Relaxed structures from a DFT study of interstitial H near the interface of HfO2 on Si(001)

They can include metastable forms and reference structures, such as a clean host or a free molecule. Learned potentials proposed many of the starting structures, and made any amorphous part.

A periodic cell (H9Hf78O180Si208, net moment 1 μB), relaxed in HSE06:
475
Lattice="10.8885 10.8885 0 -10.8885 10.8885 0 -0.3885 -0.5417 31.6355" pbc="T T T"
O 1.34 9.346 0.183
O 1.342 20.237 0.184
O 1.191 4.131 0.308
O 1.191 15.019 0.306
Si -3.243 8.387 0.399
Si 7.644 8.386 0.397
Si 0.171 10.476 0.408
Si -5.51 10.717 0.449
Si 5.376 10.715 0.446
Si 0.173 21.364 0.41
Si 2.41 3.065 0.558
Si 2.41 13.954 0.555
Si -0.014 5.179 0.667
Si 2.399 8.216 0.705
Si -5.048 15.85 0.739
Si 5.84 15.852 0.737
Si -0.013 16.068 0.665
Si 2.402 19.107 0.708
Si -3.437 14.064 0.768
Si 7.452 14.066 0.764
Si 1.243 1.306 1.688
Si -1.551 9.476 1.702
Si 9.337 9.475 1.7
Si 1.243 12.194 1.686
Si -1.577 4.022 1.941
Si 3.982 4.094 1.937
Si -4.185 6.791 1.9
Si 6.704 6.79 1.9
Si -6.949 9.501 1.889
Si 3.938 9.497 1.885
Si -4.343 12.221 1.87
Si 6.546 12.221 1.863
Si -1.576 14.912 1.941
Si 3.982 14.982 1.934
Si 1.148 6.739 1.978
Si 1.148 17.628 1.976
Si -2.862 10.862 3.125
Si 8.026 10.862 3.122
Si -0.152 2.596 3.155
Si -5.597 8.118 3.236
Si -0.253 8.146 3.208
Si 5.29 8.117 3.234
Si -8.33 10.899 3.187
Si 2.557 10.895 3.181
Si -0.152 13.484 3.153
Si -0.254 19.035 3.207
Si 2.596 5.434 3.28
Si -2.832 5.467 3.302
Si -5.665 13.542 3.298
Si 5.226 13.541 3.292
Si 2.596 16.323 3.278
Si -2.833 16.356 3.302
Si 1.201 4.007 4.533
Si -4.213 9.507 4.531
Si 1.165 9.515 4.52
Si 6.675 9.506 4.527
Si -1.522 12.184 4.548
Si 9.366 12.184 4.547
Si 1.201 14.895 4.53
Si 1.164 20.404 4.521
Si 3.92 6.798 4.628
Si -7.008 12.198 4.637
Si 3.883 12.193 4.626
Si -4.253 14.947 4.578
Si 6.636 14.946 4.575
Si 3.921 17.687 4.627
Si -1.498 6.798 4.659
Si -1.499 17.687 4.658
Si -0.122 5.389 5.929
Si -2.895 8.16 5.948
Si 2.524 8.161 5.921
Si 7.991 8.161 5.947
Si -5.589 10.836 5.921
Si -0.179 10.84 5.927
Si 5.299 10.835 5.916
Si 10.707 10.841 5.928
Si -2.877 13.569 5.907
Si 2.534 13.57 5.946
Si 8.011 13.569 5.907
Si -0.123 16.277 5.926
Si 2.524 19.049 5.921
Si 2.53 2.689 5.96
Si 5.276 5.408 5.955
Si 5.277 16.294 5.953
Si 1.168 1.321 7.289
Si -1.513 4.042 7.263
Si 3.908 4.047 7.312
Si -4.247 6.784 7.286
Si 1.21 6.764 7.303
Si 6.639 6.787 7.287
Si -6.971 9.49 7.27
Si -1.529 9.494 7.312
Si 3.918 9.491 7.269
Si 9.356 9.494 7.312
Si -4.241 12.21 7.284
Si 1.176 12.209 7.28
Si 6.646 12.208 7.28
Si -1.513 14.931 7.263
Si 3.908 14.925 7.298
Si 1.209 17.65 7.299
Si -0.174 2.691 8.645
Si -2.866 5.419 8.61
Si -5.628 8.121 8.637
Si 5.26 8.126 8.64
Si -8.333 10.853 8.614
Si 2.559 10.855 8.613
Si -0.165 13.578 8.633
Si 5.283 13.564 8.649
Si -2.87 16.307 8.607
Si 2.563 5.411 8.684
Si -0.171 8.119 8.658
Si -2.893 10.853 8.669
Si 7.991 10.853 8.668
Si -5.607 13.565 8.653
Si 2.56 16.282 8.666
Si -0.174 19.005 8.654
Si -1.526 1.34 10.002
Si 1.182 4.037 10.025
Si -4.223 4.071 9.962
Si -6.947 6.739 10.004
Si -1.528 6.748 10.017
Si 3.94 6.768 10.031
Si -9.671 9.485 9.973
Si -4.285 9.481 10.007
Si 1.22 9.492 9.976
Si 6.603 9.483 10.011
Si -6.996 12.199 9.995
Si -1.509 12.228 9.992
Si 3.891 12.205 9.995
Si 1.18 14.922 10.022
Si -4.224 14.961 9.965
Si -1.531 17.634 10.013
Si -0.134 -0.023 11.319
Si -2.865 2.743 11.334
Si -8.324 8.1 11.317
Si -2.94 8.081 11.349
Si 7.947 8.079 11.348
Si -0.126 10.868 11.325
Si -2.848 13.628 11.314
Si 2.544 2.664 11.378
Si -5.578 5.381 11.364
Si -0.157 5.404 11.4
Si 5.307 5.385 11.37
Si 2.568 8.145 11.357
Si -5.661 10.839 11.366
Si 5.231 10.851 11.367
Si 2.543 13.555 11.38
Si -0.172 16.285 11.396
Si -1.529 9.484 12.572
Si 9.355 9.482 12.572
Si -4.283 12.306 12.579
Si 6.586 12.313 12.61
Si 3.931 4.021 12.708
Si 1.252 6.764 12.717
Si -7.007 9.431 12.723
Si 3.938 14.907 12.703
Si 1.242 17.641 12.703
Si 1.186 1.315 12.768
Si -1.517 4.053 12.781
Si -4.26 6.717 12.789
Si 6.625 6.72 12.793
Si 3.882 9.49 12.771
Si 1.191 12.206 12.777
Si -1.531 14.938 12.784
Si -2.896 10.927 13.786
Si 7.995 10.931 13.789
Si -0.193 8.143 13.943
Si -0.207 19.014 13.937
Si 2.665 5.418 14.089
Si -5.671 8.07 14.119
Si 5.229 8.098 14.115
Si -8.381 10.757 14.086
Si -5.583 13.573 14.064
Si 5.272 13.577 14.114
Si 2.642 16.283 14.073
Si -0.128 2.716 14.159
Si -2.887 5.362 14.191
Si 2.541 10.859 14.177
Si -0.134 13.605 14.155
Si -2.908 16.244 14.202
Si -4.18 9.558 15.114
Si 6.683 9.603 15.136
Si -6.661 11.828 15.195
Si -1.645 1.315 15.288
Si -1.659 12.204 15.285
Si -1.421 6.767 15.389
Si -9.782 9.393 15.408
Si 1.109 9.43 15.408
Si -1.432 17.647 15.395
Si 1.239 4.176 15.481
Si 3.963 12.191 15.54
Si 1.302 14.973 15.495
Si -4.297 4.021 15.581
Si -6.967 6.704 15.603
Si 3.933 6.755 15.611
Si -4.331 14.902 15.6
H -7.466 13.033 16.216
Si -2.764 8.329 16.41
Si 8.117 8.359 16.42
Si 1.985 7.637 16.632
Si -0.579 10.597 16.55
Si 10.335 10.601 16.551
Si 1.986 18.486 16.627
Si 0.308 5.915 16.716
Si -5.271 10.79 16.737
Si 5.549 10.878 16.735
Si 0.326 16.743 16.697
Si -3.229 13.17 16.758
Si 7.677 13.18 16.758
Si 2.905 13.846 16.869
Si 2.754 3.256 17.036
Si 5.151 5.274 17.108
Si 5.135 16.083 17.085
O -1.718 9.481 17.191
O 9.184 9.495 17.191
O -3.896 7.649 17.314
O 6.982 7.695 17.327
O -4.275 11.989 17.299
O 6.634 12.001 17.299
O 4.025 14.898 17.54
O 3.964 4.199 17.641
H -2.513 2.832 17.949
O -0.278 0.423 18.012
H 2.203 8.066 18.03
O -5.872 9.869 17.963
O 4.998 9.913 17.957
O -0.309 11.301 18.015
H -2.534 13.708 17.951
H 2.193 18.923 18.026
O -0.023 5.423 18.218
O -0.037 16.298 18.204
O 2.333 13.197 18.251
O 2.318 2.476 18.383
O -5.169 5.755 18.509
O 5.776 5.8 18.525
Hf -4.91 7.986 19.012
Hf 5.986 8.02 19.045
Hf -1.673 10.229 19.304
Hf 9.235 10.239 19.302
O -3.176 8.971 19.404
O 7.734 8.986 19.419
Hf 0.992 12.288 19.448
Hf 0.991 1.401 19.486
O -9.204 10.313 19.545
O 1.673 10.304 19.538
O -6.976 7.9 19.58
O 3.914 7.904 19.58
Hf -7.2 10.006 19.718
Hf 3.679 10.011 19.707
O -0.327 2.837 19.793
O -0.319 13.728 19.781
O -2.312 6.141 19.859
O -2.818 11.781 19.888
O 8.088 11.783 19.898
O -6.575 11.968 19.93
O 4.331 11.96 19.949
O -2.302 17.046 19.867
Hf -0.776 4.859 19.97
Hf -0.775 15.748 19.959
O -4.933 13.915 20.05
O 5.973 13.905 20.054
Hf -6.966 14.079 20.233
Hf 3.943 14.065 20.227
O -0.787 8.754 20.315
O -0.768 19.651 20.306
O 2.474 4.587 20.521
Hf -4.058 4.955 20.463
O 2.487 15.459 20.491
Hf -4.057 15.861 20.46
O 5.495 9.739 20.616
O -5.396 9.755 20.632
O -2.388 14.668 20.64
O -2.382 3.78 20.67
O -4.375 7.119 20.73
O -0.396 0.387 20.782
O 6.528 7.14 20.753
O -0.406 11.272 20.768
Hf -4.657 11.816 20.776
Hf 6.246 11.789 20.788
O 2.08 1.985 21.088
O 4.813 5.077 21.056
Hf 3.336 6.634 21.147
O 2.088 12.876 21.053
O 4.816 15.952 21.063
Hf 3.345 17.517 21.143
Hf -2.521 7.853 21.174
Hf -2.495 18.749 21.181
Hf -1.681 2.013 21.392
Hf -1.679 12.902 21.372
Hf -10.028 9.584 21.482
Hf 0.851 9.589 21.474
O 0.342 16.174 21.539
O 0.329 5.283 21.556
O 1.514 7.655 21.582
O -7.941 10.084 21.639
O 2.943 10.08 21.628
O 1.523 18.542 21.583
O -3.254 9.882 21.891
O 7.621 9.898 21.9
O -3.572 12.831 22.191
O 7.312 12.824 22.203
Hf 1.656 3.829 22.311
O -6.463 7.685 22.33
O 4.422 7.686 22.333
O -6.857 13.792 22.256
O 4.039 13.78 22.25
Hf 1.658 14.709 22.282
O -1.753 6.373 22.43
O -1.747 17.251 22.431
O -3.989 4.946 22.509
O -3.988 15.841 22.504
O -0.224 2.829 22.57
O -5.649 11.383 22.647
O 5.238 11.36 22.65
O -0.226 13.719 22.552
Hf 3.189 11.759 22.744
Hf -5.186 9.13 22.758
Hf 5.706 9.12 22.761
Hf -7.697 11.768 22.753
O -0.703 19.633 22.847
O 3.041 5.462 22.947
O -0.69 8.754 22.866
O 3.038 16.34 22.936
Hf 0.157 6.782 23.007
Hf 0.161 17.662 23.003
Hf -5.874 15.439 23.233
Hf 5.012 15.431 23.233
O -3.477 7.969 23.25
O 7.425 7.973 23.256
O -9.808 10.652 23.27
O 1.087 10.665 23.254
O -1.654 11.659 23.398
O 9.237 11.658 23.403
O 2.037 2.268 23.694
Hf -2.266 9.764 23.719
Hf 8.621 9.764 23.724
O 2.035 13.159 23.671
Hf -3.049 6.018 24.03
Hf -3.045 16.907 24.03
Hf 0.211 1.488 24.099
O 0.871 5.059 24.071
Hf -4.113 12.39 24.102
Hf 0.209 12.381 24.085
Hf 6.772 12.384 24.112
O 0.869 15.945 24.062
O 1.636 7.744 24.354
O -4.211 10.368 24.419
O 6.681 10.365 24.432
O -4.925 14.141 24.409
O 5.954 14.135 24.42
O 1.635 18.631 24.35
O -5.149 5.999 24.526
O 5.746 6.002 24.526
O -7.577 10.644 24.498
O 3.309 10.643 24.496
O -0.951 6.659 24.849
O -5.908 8.6 24.764
O 4.984 8.596 24.765
O -0.948 17.549 24.848
Hf 2.618 6.013 24.96
Hf 2.617 16.898 24.952
O 3.672 4.268 25.096
O 3.668 15.153 25.09
O -2.335 4.427 25.233
O -2.333 15.315 25.229
Hf -9.222 9.591 25.27
Hf 1.663 9.593 25.267
O 0.255 13.757 25.544
O 0.252 2.868 25.553
O -5.753 12.229 25.61
O 5.136 12.222 25.614
O -2.029 9.618 25.71
O 8.868 9.619 25.713
Hf -0.366 4.813 25.782
O -10.148 11.302 25.8
O 0.733 11.303 25.788
O -2.9 12.409 25.771
O 7.99 12.41 25.774
Hf -0.364 15.7 25.776
O -3.228 7.052 25.85
Hf -6.096 10.28 25.903
Hf 4.789 10.274 25.903
O -3.224 17.939 25.854
Hf -5.203 7.265 26.109
Hf 5.691 7.262 26.113
Hf -6.493 13.9 26.401
Hf 4.399 13.901 26.395
O -7.223 6.841 26.493
O 3.67 6.843 26.499
O 1.421 5.676 26.558
Hf -1.468 7.781 26.576
O 1.421 16.559 26.551
Hf -1.463 18.667 26.578
O 0.349 8.732 26.731
O 0.356 19.614 26.734
O -7.823 9.502 26.788
O 3.059 9.502 26.787
Hf -3.07 3.292 26.874
O -4.931 4.18 26.914
Hf -3.07 14.179 26.869
O -4.931 15.069 26.913
O -4.653 9.198 27.056
O 6.233 9.193 27.06
Hf -2.859 10.758 27.321
Hf 8.032 10.756 27.325
O 2.531 13.588 27.344
Hf 0.501 1.834 27.369
O 2.53 2.702 27.35
O -1.091 3.397 27.373
Hf 0.501 12.722 27.36
O -1.091 14.283 27.365
O -0.979 6.001 27.521
O -0.976 16.887 27.519
O -1.047 0.503 27.871
O -1.047 11.391 27.867
O -6.371 11.204 27.955
O 4.517 11.199 27.955
O -3.761 12.588 28.039
O 7.129 12.586 28.042
O -4.765 6.734 28.125
Hf 2.355 6.666 28.131
O 6.125 6.731 28.128
Hf 2.349 17.551 28.124
O -1.971 8.91 28.219
O 8.923 8.91 28.219
O -9.436 11.112 28.558
O 1.45 11.112 28.552
O 3.696 5.283 28.687
Hf -0.055 9.73 28.693
O -3.046 15.214 28.749
O 3.694 16.171 28.682
Hf -0.051 20.618 28.696
O -3.049 4.328 28.751
Hf -7.75 9.932 28.805
Hf 3.134 9.933 28.805
O -6.137 13.834 28.779
O 4.751 13.832 28.779
Hf -5.021 4.885 28.896
Hf -5.018 15.77 28.898
Hf -0.772 4.635 29.034
O -9.228 8.462 28.992
O 1.654 8.464 28.992
Hf -0.774 15.518 29.03
O 0.555 2.984 29.095
O 0.555 13.869 29.088
Hf 2.528 3.618 29.169
O 1.226 5.367 29.194
Hf -4.515 8.482 29.187
Hf 6.364 8.48 29.19
O -3.934 10.441 29.191
O 6.953 10.438 29.191
Hf 2.528 14.504 29.163
O 1.225 16.252 29.19
O 4.384 8.448 29.256
O -6.493 8.458 29.262
Hf -5.23 12.049 29.286
Hf 5.657 12.048 29.285
O -3.398 7.37 30.508
O 7.488 7.368 30.506
O -0.654 10.238 30.527
O 10.237 10.238 30.528
O -6.422 10.875 30.673
O 4.462 10.869 30.669
O -5.509 4.844 30.814
O -8.108 13.325 30.762
O 2.779 13.324 30.758
O -5.506 15.729 30.815
O -1.096 5.107 30.929
H -3.615 13.183 30.925
H 7.278 13.187 30.921
O -1.095 15.994 30.925
H 2.658 6.999 31.183
H 2.663 17.891 31.188
O -4.785 9.027 31.61
O 6.099 9.023 31.605

A periodic cell (H9Hf78O180Si208, charge -1), relaxed in HSE06:
475
Lattice="10.8885 10.8885 0 -10.8885 10.8885 0 -0.3885 -0.5417 31.6355" pbc="T T T"
O -4.326 9.63 0.053
O 6.559 9.629 0.052
O 1.389 9.384 0.17
O 1.389 20.271 0.174
O 1.215 4.161 0.32
O 1.215 15.052 0.323
Si -3.212 8.416 0.413
Si 7.674 8.414 0.421
Si 0.194 10.483 0.401
Si 0.194 21.371 0.407
Si -5.413 10.791 0.527
Si 5.476 10.793 0.533
Si 2.416 3.074 0.572
Si 2.414 13.962 0.578
Si -0.001 5.203 0.662
Si 2.449 8.258 0.707
Si -5.019 15.856 0.742
Si 5.872 15.857 0.738
Si 0 16.093 0.669
Si 2.448 19.145 0.709
Si -3.393 14.084 0.797
Si 7.494 14.082 0.797
Si 1.249 1.321 1.698
Si -1.511 9.486 1.72
Si 9.377 9.486 1.724
Si 1.247 12.209 1.699
Si 4.008 4.1 1.939
Si -4.165 6.809 1.899
Si 6.721 6.808 1.905
Si -6.908 9.545 1.894
Si 3.98 9.546 1.896
Si 4.01 14.99 1.938
Si -1.547 4.056 1.967
Si 1.179 6.771 1.962
Si -4.272 12.264 1.955
Si 6.619 12.264 1.961
Si -1.548 14.944 1.971
Si 1.18 17.661 1.968
Si -0.129 2.619 3.173
Si -5.573 8.143 3.239
Si 5.313 8.144 3.243
Si -0.215 8.163 3.221
Si -8.308 10.922 3.194
Si -2.805 10.877 3.166
Si 2.579 10.922 3.196
Si 8.085 10.877 3.171
Si -0.131 13.507 3.175
Si -0.216 19.052 3.225
Si -2.815 5.498 3.316
Si 2.621 5.455 3.272
Si -5.639 13.576 3.332
Si 5.25 13.578 3.334
Si 2.623 16.344 3.274
Si -2.816 16.386 3.321
Si 1.228 4.034 4.539
Si -4.186 9.525 4.543
Si 1.191 9.539 4.537
Si 6.702 9.525 4.547
Si 1.228 14.922 4.54
Si 1.193 20.429 4.537
Si -4.23 4.096 4.604
Si -6.945 6.823 4.629
Si 3.941 6.821 4.63
Si -1.485 12.207 4.583
Si 9.407 12.209 4.583
Si -4.232 14.982 4.604
Si -1.477 6.825 4.671
Si -6.991 12.223 4.65
Si 3.896 12.224 4.652
Si -1.477 17.713 4.674
Si -2.856 2.705 5.924
Si -0.103 5.41 5.936
Si -8.34 8.181 5.93
Si 2.546 8.18 5.931
Si -5.57 10.856 5.928
Si 5.319 10.857 5.93
Si -2.859 13.592 5.924
Si -0.102 16.298 5.937
Si -0.145 -0.025 5.954
Si 2.55 2.715 5.972
Si -5.593 5.442 5.972
Si 5.293 5.438 5.973
Si -2.874 8.184 5.965
Si 8.015 8.184 5.968
Si -0.149 10.862 5.953
Si 2.548 13.604 5.975
Si 1.194 1.349 7.309
Si -1.493 4.066 7.277
Si 3.925 4.072 7.325
Si -4.231 6.815 7.306
Si 1.226 6.786 7.311
Si 6.657 6.812 7.305
Si -6.952 9.514 7.281
Si -1.513 9.52 7.33
Si 3.936 9.512 7.28
Si 9.379 9.522 7.329
Si -4.228 12.232 7.295
Si 1.19 12.236 7.308
Si 6.665 12.234 7.294
Si -1.495 14.954 7.275
Si 3.927 14.965 7.323
Si 1.228 17.677 7.309
Si -2.853 5.441 8.619
Si -8.311 10.877 8.63
Si 2.576 10.876 8.626
Si -2.854 16.326 8.62
Si -0.156 2.714 8.66
Si 2.575 5.432 8.695
Si -0.158 8.138 8.667
Si 5.274 8.148 8.655
Si -5.614 8.152 8.657
Si -2.883 10.877 8.683
Si 8.011 10.88 8.682
Si -5.594 13.585 8.665
Si -0.164 13.601 8.659
Si 5.298 13.59 8.66
Si 2.578 16.326 8.693
Si -0.153 19.029 8.667
Si -1.508 1.367 10.021
Si -4.213 4.097 9.974
Si 1.198 4.058 10.04
Si -6.94 6.796 10.045
Si -1.517 6.768 10.024
Si 3.949 6.788 10.042
Si -9.657 9.515 9.989
Si -4.274 9.51 10.027
Si 1.228 9.515 9.983
Si 6.619 9.507 10.017
Si -6.983 12.224 10.014
Si 3.908 12.227 10.002
Si -1.522 12.256 10.021
Si 1.197 14.947 10.028
Si -4.214 14.982 9.975
Si -1.514 17.657 10.018
Si -0.114 0.003 11.339
Si -2.858 2.766 11.345
Si 7.962 8.102 11.348
Si -0.124 10.89 11.329
Si 2.557 2.686 11.398
Si -5.572 5.407 11.375
Si -0.153 5.421 11.406
Si 5.317 5.402 11.377
Si -2.933 8.1 11.354
Si -8.314 8.169 11.374
Si 2.571 8.164 11.362
Si -5.651 10.867 11.39
Si 5.242 10.869 11.371
Si -2.875 13.646 11.355
Si 2.555 13.575 11.383
Si -0.151 16.307 11.395
Si -1.53 9.507 12.573
Si 9.366 9.502 12.575
Si -4.319 12.335 12.645
Si 6.594 12.328 12.614
Si 3.952 4.035 12.723
Si 1.251 6.782 12.719
Si 3.945 14.927 12.709
Si 1.252 17.663 12.713
Si 1.208 1.332 12.796
Si -1.512 4.07 12.791
Si -4.256 6.742 12.797
Si 6.64 6.743 12.787
Si -7.001 9.507 12.798
Si 3.891 9.505 12.768
Si 1.2 12.224 12.774
Si -1.512 14.958 12.775
Si -2.905 10.937 13.797
Si 8 10.945 13.792
Si -0.2 8.16 13.939
Si -0.191 19.039 13.938
Si 2.661 5.425 14.079
Si -5.666 8.091 14.134
Si 5.234 8.109 14.109
Si -0.125 13.619 14.149
Si 5.275 13.587 14.113
Si 2.649 16.301 14.082
Si -0.119 2.734 14.165
Si -2.888 5.38 14.193
Si -8.336 10.879 14.213
Si 2.543 10.869 14.169
Si -5.644 13.584 14.168
Si -2.877 16.268 14.178
Si -4.223 9.611 15.143
Si 6.685 9.613 15.131
Si -1.638 1.321 15.292
Si -1.65 12.219 15.277
Si -1.433 6.793 15.39
Si -9.764 9.416 15.403
Si 1.117 9.434 15.4
Si -1.42 17.665 15.385
Si 1.314 4.115 15.494
Si 3.959 12.199 15.531
Si 1.303 14.986 15.494
Si -4.293 4.026 15.575
Si -6.963 6.718 15.617
Si 3.943 6.755 15.593
Si -6.969 12.214 15.64
Si -4.275 14.936 15.574
Si -2.8 8.358 16.428
Si 8.108 8.352 16.41
Si -0.571 10.607 16.533
Si 10.33 10.58 16.537
Si 1.996 7.634 16.611
Si 1.981 18.503 16.626
Si 0.337 5.892 16.668
Si 5.54 10.882 16.726
Si 0.325 16.755 16.697
Si -5.344 10.887 16.751
Si -3.206 13.196 16.757
Si 7.676 13.181 16.755
Si 2.896 3.052 16.946
Si 2.899 13.848 16.863
Si 5.187 5.265 17.057
Si 5.139 16.078 17.082
O -1.721 9.499 17.176
O 9.185 9.471 17.182
O -3.911 7.677 17.35
O 6.965 7.682 17.302
O -4.247 12.014 17.287
O 6.614 12.016 17.285
O 4.075 4.098 17.473
O 4.021 14.897 17.532
H -2.522 2.836 17.947
O 4.982 9.914 17.939
H -2.5 13.729 17.946
O -0.27 0.382 17.997
H 2.192 8.06 18.013
O -5.828 9.891 17.968
O -0.302 11.314 17.992
H 2.17 18.94 18.025
O -0.017 5.431 18.171
H -8.159 11.227 18.215
O 2.332 13.198 18.247
O -0.051 16.302 18.198
O 2.348 2.651 18.425
O -5.149 5.727 18.499
O 5.742 5.798 18.503
Hf 5.972 8.002 19.029
Hf -4.956 8.052 19.04
Hf -1.666 10.231 19.279
Hf 9.267 10.177 19.309
Hf 1.118 1.261 19.374
O -3.175 8.992 19.427
O 7.726 8.95 19.409
Hf 0.981 12.281 19.439
O -7.028 7.88 19.541
O 1.658 10.292 19.52
O 3.89 7.893 19.564
Hf -7.333 10.037 19.611
O -0.248 2.756 19.735
Hf 3.662 9.994 19.692
O -9.389 10.076 19.675
O 8.082 11.718 19.831
O -0.336 13.716 19.763
O -2.346 17.015 19.847
Hf -0.726 4.775 19.895
O -2.254 6.122 19.87
O -2.815 11.769 19.872
O 4.313 11.944 19.936
Hf -0.809 15.731 19.944
O -4.958 13.936 19.985
O 5.962 13.879 20.016
O -6.571 11.948 20.06
Hf -6.978 14.055 20.189
Hf 3.934 14.052 20.194
O -0.78 8.742 20.264
Hf -4.054 4.942 20.4
Hf -4.098 15.825 20.434
O -0.817 19.568 20.356
O -2.375 3.729 20.52
O 2.454 4.575 20.52
O 2.466 15.442 20.468
O -5.463 9.691 20.571
O 5.479 9.721 20.595
O -2.409 14.649 20.64
O -4.36 7.098 20.689
O 6.482 7.118 20.738
Hf 6.253 11.775 20.736
O -0.412 0.343 20.763
O -0.413 11.258 20.758
Hf -4.655 11.684 20.793
O 4.784 5.066 21.046
O 2.077 12.862 21.039
O 4.806 15.924 21.016
Hf 3.313 6.603 21.123
Hf -2.492 7.795 21.119
O -8.827 12.813 21.053
Hf 3.31 17.484 21.096
Hf -2.541 18.705 21.183
Hf -1.64 1.984 21.278
Hf -1.714 12.886 21.358
O 0.292 5.235 21.528
Hf -10.062 9.51 21.523
Hf 0.828 9.561 21.452
O 0.305 16.129 21.528
O 1.481 7.628 21.561
O -7.968 10.068 21.627
O 2.919 10.079 21.617
O 1.497 18.471 21.611
O 7.593 9.857 21.902
O -3.385 9.965 21.905
O 7.353 12.796 22.118
O -3.608 12.814 22.166
O -6.899 13.785 22.242
O 4.03 13.761 22.221
Hf 1.633 3.778 22.275
O -6.475 7.614 22.291
O 4.38 7.677 22.313
Hf 1.636 14.678 22.259
O -3.991 4.952 22.441
O -1.776 6.339 22.432
O -1.792 17.202 22.429
O -0.254 2.783 22.542
O -0.244 13.679 22.538
O -4.029 15.822 22.488
O 5.255 11.367 22.615
Hf -5.248 9.087 22.724
Hf 5.674 9.095 22.734
O -5.663 11.344 22.661
Hf -7.701 11.755 22.688
Hf 3.21 11.764 22.707
O -0.77 8.714 22.791
O 3.012 5.439 22.934
O 3.022 16.286 22.917
O -0.755 19.569 22.895
Hf 0.129 6.737 22.977
Hf 0.118 17.607 23.005
O -3.508 7.964 23.198
Hf -5.907 15.406 23.213
Hf 5.023 15.403 23.185
O 7.372 7.936 23.261
O -9.872 10.581 23.312
O 1.025 10.58 23.273
O -1.689 11.634 23.381
O 9.176 11.622 23.441
O 2.011 13.113 23.645
O 2 2.215 23.659
Hf -2.325 9.737 23.681
Hf 8.587 9.719 23.724
O 0.836 5.02 24.043
Hf -3.081 6.001 24
Hf 6.818 12.371 24.033
O 0.839 15.895 24.048
Hf -3.101 16.873 24.021
Hf 0.175 1.447 24.08
Hf 0.183 12.338 24.063
Hf -4.145 12.37 24.072
O 1.599 7.705 24.329
O 6.058 14.131 24.297
O 6.623 10.355 24.437
O -4.919 14.129 24.387
O 1.609 18.57 24.353
O -5.178 5.971 24.494
O 5.685 5.979 24.519
O -4.263 10.35 24.47
O -7.608 10.609 24.464
O 3.299 10.633 24.451
O -5.946 8.553 24.728
O 4.947 8.571 24.742
O -0.977 6.634 24.828
O -0.992 17.502 24.848
Hf 2.587 5.97 24.93
Hf 2.598 16.826 24.921
O 3.629 4.218 25.086
O 3.671 15.082 25.083
O -2.371 4.414 25.204
Hf -9.263 9.562 25.212
Hf 1.638 9.573 25.202
O -2.377 15.282 25.207
O 0.21 2.832 25.531
O 0.203 13.713 25.524
O -5.801 12.228 25.583
O 5.11 12.261 25.563
O -2.05 9.594 25.669
O 8.809 9.581 25.715
O -2.931 12.391 25.749
Hf -0.411 4.775 25.751
O -3.269 7.034 25.828
Hf -6.103 10.261 25.835
Hf 4.812 10.288 25.83
O -10.171 11.276 25.801
O 0.73 11.281 25.781
O 7.961 12.384 25.77
Hf -0.413 15.657 25.76
O -3.279 17.894 25.864
Hf -5.247 7.233 26.089
Hf 5.634 7.248 26.103
Hf 4.318 13.847 26.446
Hf -6.554 13.866 26.413
O 1.375 5.611 26.523
O -7.261 6.774 26.482
O 3.616 6.8 26.493
Hf -1.493 7.757 26.536
O 1.385 16.476 26.52
Hf -1.509 18.633 26.567
O 0.322 8.711 26.695
O -7.836 9.427 26.726
O 3.064 9.457 26.71
O 0.307 19.586 26.71
Hf -3.131 3.274 26.832
Hf -3.133 14.163 26.838
O 5.893 15.04 26.889
O -4.993 15.057 26.9
O -4.701 9.165 27.033
O 6.19 9.186 27.042
Hf 0.452 1.805 27.348
O -1.147 3.366 27.345
Hf -2.902 10.75 27.268
Hf 7.994 10.758 27.302
Hf 0.442 12.692 27.344
O -1.148 14.25 27.346
O 2.467 2.673 27.352
O 2.452 13.56 27.362
O -1.012 5.976 27.498
O -1.007 16.853 27.51
O -1.088 11.349 27.846
O -1.08 0.462 27.868
O -6.424 11.191 27.923
O 4.468 11.218 27.918
O -3.788 12.584 28.012
O 7.109 12.596 28.036
Hf 2.256 6.593 28.089
O -4.845 6.726 28.127
O 6.033 6.738 28.145
Hf 2.258 17.475 28.079
O -2.007 8.875 28.188
O 8.879 8.868 28.219
O -9.474 11.067 28.542
O 1.407 11.074 28.53
O -3.097 4.334 28.719
O 3.624 5.26 28.704
Hf -0.105 9.694 28.671
Hf -7.809 9.87 28.674
Hf 3.079 9.886 28.657
O -3.097 15.216 28.728
O 3.62 16.145 28.704
Hf -0.1 20.578 28.682
O -6.19 13.82 28.761
O 4.692 13.823 28.766
Hf -5.081 4.866 28.874
O 1.631 8.408 28.931
Hf -5.083 15.759 28.882
O 1.63 19.283 28.94
Hf -0.854 4.599 29.012
Hf -0.857 15.479 29.022
O 0.484 2.943 29.091
O -3.946 10.436 29.134
O 0.475 13.825 29.095
Hf 2.456 3.583 29.174
O 1.15 5.319 29.181
Hf -4.511 8.484 29.166
Hf 6.375 8.491 29.183
O 6.94 10.444 29.154
Hf 2.444 14.474 29.183
O 1.15 16.204 29.18
Hf -5.273 12.028 29.256
Hf 5.619 12.038 29.27
O -6.461 8.585 29.369
O 4.422 8.608 29.368
O -3.397 7.404 30.517
O 7.486 7.398 30.526
O -0.662 10.206 30.519
O 10.225 10.206 30.527
O -5.492 4.824 30.808
O -6.252 11.047 30.804
O 4.641 11.059 30.815
O -8.142 13.305 30.761
O 2.742 13.303 30.765
O -5.499 15.712 30.814
O -1.115 5.081 30.923
O -1.114 15.973 30.93
H -3.554 13.176 30.97
H 7.329 13.171 30.97
H 2.707 7.034 31.189
H 2.705 17.917 31.193
